Relaxed structures: I-42m Cu2ZnSiTe4(001) on P-3m1 BaMg2Bi2(0001)

3 cells of Cu2ZnSiTe4(001) on 5 of BaMg2Bi2(0001), with [1-10] along [1-100]; the film is strained by +0.0% and −3.8% in the plane and +2.3% along its normal. The learned potential PET-MAD placed the film on the substrate, for up to three pairs of terminations. DFT then relaxed up to 6 Å on each side of the interface, with the rest of the substrate held and the rest of the film rigid, and the same atoms of each slab alone.

The interface (15 Ba, 30 Bi, 24 Cu, 30 Mg, 12 Si, 48 Te and 12 Zn atoms), relaxed in r2SCAN+rVV10:
171
Lattice="0 8.4186 0 -12.1512 -4.2093 0 0 0 60.48" pbc="T T F"
Mg -9.724 -2.804 6.998
Mg -7.294 1.406 6.998
Mg -2.433 1.406 6.998
Mg -4.864 5.615 6.998
Mg -0.003 5.615 6.998
Bi -7.291 -1.402 7.551
Bi -9.722 2.807 7.551
Bi -4.861 2.807 7.551
Bi -0.001 2.807 7.551
Bi -2.431 7.017 7.551
Ba -12.149 -4.205 9.851
Ba -9.718 0.004 9.851
Ba -4.858 0.004 9.851
Ba -7.288 4.213 9.851
Ba -2.428 4.213 9.851
Bi -9.721 -2.806 12.054
Bi -7.291 1.403 12.054
Bi -2.43 1.403 12.054
Bi -4.861 5.612 12.054
Bi 0 5.612 12.054
Mg -7.291 -1.403 12.986
Mg -9.721 2.806 12.986
Mg -4.861 2.806 12.986
Mg 0 2.806 12.986
Mg -2.43 7.016 12.986
Mg -9.721 -2.806 15
Mg -7.291 1.403 15
Mg -2.43 1.403 15
Mg -4.861 5.612 15
Mg 0 5.612 15
Bi -7.291 -1.403 15.932
Bi -9.721 2.806 15.932
Bi -4.861 2.806 15.932
Bi 0 2.806 15.932
Bi -2.43 7.016 15.932
Ba -9.721 0 18.117
Ba -4.861 0 18.117
Ba 0 0 18.117
Ba -7.291 4.209 18.117
Ba -2.43 4.209 18.117
Bi -9.721 -2.806 20.302
Bi -7.291 1.403 20.302
Bi -2.43 1.403 20.302
Bi -4.861 5.612 20.302
Bi 0 5.612 20.302
Mg -7.291 -1.403 21.234
Mg -9.721 2.806 21.234
Mg -4.861 2.806 21.234
Mg 0 2.806 21.234
Mg -2.43 7.016 21.234
Mg -9.721 -2.806 23.249
Mg -7.291 1.403 23.249
Mg -2.43 1.403 23.249
Mg -4.861 5.612 23.249
Mg 0 5.612 23.249
Bi -7.291 -1.403 24.18
Bi -9.721 2.806 24.18
Bi -4.861 2.806 24.18
Bi 0 2.806 24.18
Bi -2.43 7.016 24.18
Ba -9.704 -0.016 26.339
Ba -7.265 4.214 26.303
Ba -4.829 0.018 26.372
Ba -0.051 0.005 26.394
Ba -2.455 4.186 26.406
Bi -7.244 1.44 28.377
Bi -9.646 -2.864 28.56
Bi -4.911 5.649 28.609
Bi -2.498 1.432 28.696
Bi -0.014 5.564 28.655
Mg -7.343 -1.276 29.267
Mg -9.641 2.648 29.286
Mg -12.115 -1.616 29.439
Mg -2.433 7.01 29.407
Mg -4.968 2.88 29.628
Cu -5.027 -1.29 30.82
Cu -0.887 4.601 30.939
Cu -9.092 4.559 30.971
Te -6.961 3.541 31.937
Te -10.958 -0.716 32.041
Te -11.296 3.72 32.003
Te -3.02 3.712 31.958
Te -2.917 -0.715 32.131
Te -7.135 -0.63 32.091
Zn -11.157 1.536 33.508
Si -7.079 1.506 33.528
Zn -2.974 1.58 33.531
Si -11.12 -2.728 33.605
Zn -7.043 5.625 33.598
Si -3.049 5.655 33.63
Te -9.061 1.478 35.127
Te -5.086 1.48 35.121
Te -9.134 -2.753 35.183
Te -0.95 1.476 35.188
Te -5.008 5.679 35.217
Te -1.038 5.666 35.179
Cu -9.095 -0.634 36.571
Cu -5.044 -0.638 36.58
Cu -9.094 3.571 36.58
Cu -5.045 3.576 36.571
Cu -0.993 3.571 36.58
Cu -0.994 7.785 36.571
Te -7.073 -0.703 38.093
Te -11.117 -0.571 38.093
Te -3.016 -0.571 38.093
Te -11.123 3.506 38.093
Te -3.022 3.506 38.093
Te -7.067 3.638 38.093
Zn -11.126 -2.742 39.62
Si -11.12 1.468 39.628
Zn -7.075 1.467 39.62
Si -3.019 1.468 39.628
Si -7.07 5.678 39.628
Zn -3.025 5.676 39.62
Te -9.048 -2.738 41.214
Te -9.148 1.465 41.222
Te -4.998 1.472 41.214
Te -1.047 1.465 41.222
Te -5.097 5.675 41.222
Te -0.948 5.681 41.214
Cu -9.094 -0.638 42.64
Cu -5.045 -0.634 42.631
Cu -9.095 3.576 42.631
Cu -5.044 3.571 42.64
Cu -0.994 3.576 42.631
Cu -0.993 7.78 42.64
Te -11.123 -0.703 44.152
Te -3.022 -0.703 44.152
Te -7.067 -0.571 44.152
Te -7.073 3.506 44.152
Te -11.117 3.638 44.152
Te -3.016 3.638 44.152
Si -11.12 -2.741 45.687
Zn -11.126 1.467 45.68
Si -7.07 1.468 45.687
Zn -3.025 1.467 45.68
Zn -7.075 5.676 45.68
Si -3.019 5.678 45.687
Te -9.148 -2.744 47.282
Te -9.048 1.471 47.274
Te -5.097 1.465 47.282
Te -0.948 1.472 47.274
Te -4.998 5.681 47.274
Te -1.047 5.675 47.282
Cu -9.095 -0.634 48.69
Cu -5.044 -0.638 48.699
Cu -9.094 3.571 48.699
Cu -5.045 3.576 48.69
Cu -0.993 3.571 48.699
Cu -0.994 7.785 48.69
Te -7.089 -0.684 50.215
Te -11.103 -0.578 50.214
Te -3.002 -0.578 50.214
Te -11.139 3.525 50.215
Te -3.039 3.525 50.215
Te -7.053 3.631 50.214
Si -11.124 1.474 51.741
Si -3.023 1.474 51.741
Si -7.073 5.683 51.741
Zn -11.126 -2.738 51.801
Zn -7.076 1.471 51.801
Zn -3.025 5.681 51.801
Te -9.003 -3.019 53.362
Te -4.952 1.191 53.362
Te -9.196 1.757 53.365
Te -1.095 1.757 53.365
Te -0.902 5.4 53.362
Te -5.146 5.966 53.365
Cu -9.119 -0.632 53.489
Cu -5.068 3.577 53.489
Cu -1.018 7.786 53.489

The strained slab of I-42m Cu2ZnSiTe4(001) alone (24 Cu, 12 Si, 48 Te and 12 Zn atoms), relaxed in r2SCAN+rVV10:
96
Lattice="0 8.4186 0 -12.1512 -4.2093 0 0 0 35.84" pbc="T T F"
Cu -5.046 -0.647 7.042
Cu -9.097 3.563 7.045
Cu -0.996 3.563 7.043
Te -10.81 -0.784 7.292
Te -2.71 -0.784 7.292
Te -7.383 -0.508 7.292
Te -6.76 3.425 7.294
Te -11.433 3.702 7.295
Te -3.332 3.702 7.293
Zn -11.122 1.458 8.777
Zn -3.022 1.459 8.777
Zn -7.072 5.668 8.777
Si -11.12 -2.749 8.903
Si -7.07 1.458 8.903
Si -3.02 5.669 8.902
Te -9.12 -2.769 10.46
Te -5.069 1.44 10.46
Te -9.073 1.481 10.457
Te -0.972 1.481 10.457
Te -1.019 5.65 10.46
Te -5.022 5.69 10.457
Cu -9.097 -0.641 11.859
Cu -5.046 -0.646 11.868
Cu -9.096 3.563 11.868
Cu -5.047 3.568 11.859
Cu -0.995 3.563 11.868
Cu -0.996 7.777 11.859
Te -7.075 -0.711 13.381
Te -11.119 -0.579 13.381
Te -3.018 -0.579 13.381
Te -11.125 3.499 13.381
Te -3.024 3.499 13.381
Te -7.069 3.631 13.381
Zn -11.128 -2.75 14.909
Si -11.122 1.461 14.916
Zn -7.077 1.459 14.909
Si -3.021 1.461 14.916
Si -7.072 5.67 14.916
Zn -3.027 5.669 14.909
Te -9.05 -2.745 16.503
Te -9.15 1.458 16.511
Te -5 1.464 16.503
Te -1.049 1.458 16.511
Te -5.099 5.667 16.511
Te -0.95 5.673 16.503
Cu -9.096 -0.646 17.928
Cu -5.047 -0.641 17.919
Cu -9.097 3.568 17.919
Cu -5.046 3.563 17.928
Cu -0.996 3.568 17.919
Cu -0.995 7.773 17.928
Te -11.125 -0.711 19.441
Te -3.024 -0.711 19.441
Te -7.069 -0.579 19.441
Te -7.075 3.499 19.441
Te -11.119 3.631 19.441
Te -3.018 3.631 19.441
Si -11.122 -2.748 20.976
Zn -11.128 1.459 20.968
Si -7.072 1.461 20.976
Zn -3.027 1.459 20.968
Zn -7.077 5.669 20.968
Si -3.021 5.67 20.976
Te -9.15 -2.751 22.57
Te -9.05 1.464 22.562
Te -5.099 1.458 22.57
Te -0.95 1.464 22.562
Te -5 5.673 22.562
Te -1.049 5.667 22.57
Cu -9.097 -0.641 23.979
Cu -5.046 -0.646 23.988
Cu -9.096 3.563 23.988
Cu -5.047 3.568 23.979
Cu -0.995 3.563 23.988
Cu -0.996 7.777 23.979
Te -7.091 -0.692 25.503
Te -11.105 -0.586 25.503
Te -3.004 -0.586 25.503
Te -11.142 3.518 25.503
Te -3.041 3.518 25.503
Te -7.055 3.624 25.503
Si -11.126 1.466 27.03
Si -3.025 1.466 27.03
Si -7.075 5.675 27.03
Zn -11.128 -2.746 27.089
Zn -7.078 1.464 27.089
Zn -3.027 5.673 27.089
Te -9.005 -3.026 28.65
Te -4.954 1.183 28.65
Te -9.198 1.749 28.653
Te -1.097 1.749 28.653
Te -0.904 5.393 28.65
Te -5.148 5.959 28.653
Cu -9.121 -0.64 28.777
Cu -5.07 3.569 28.777
Cu -1.02 7.779 28.777
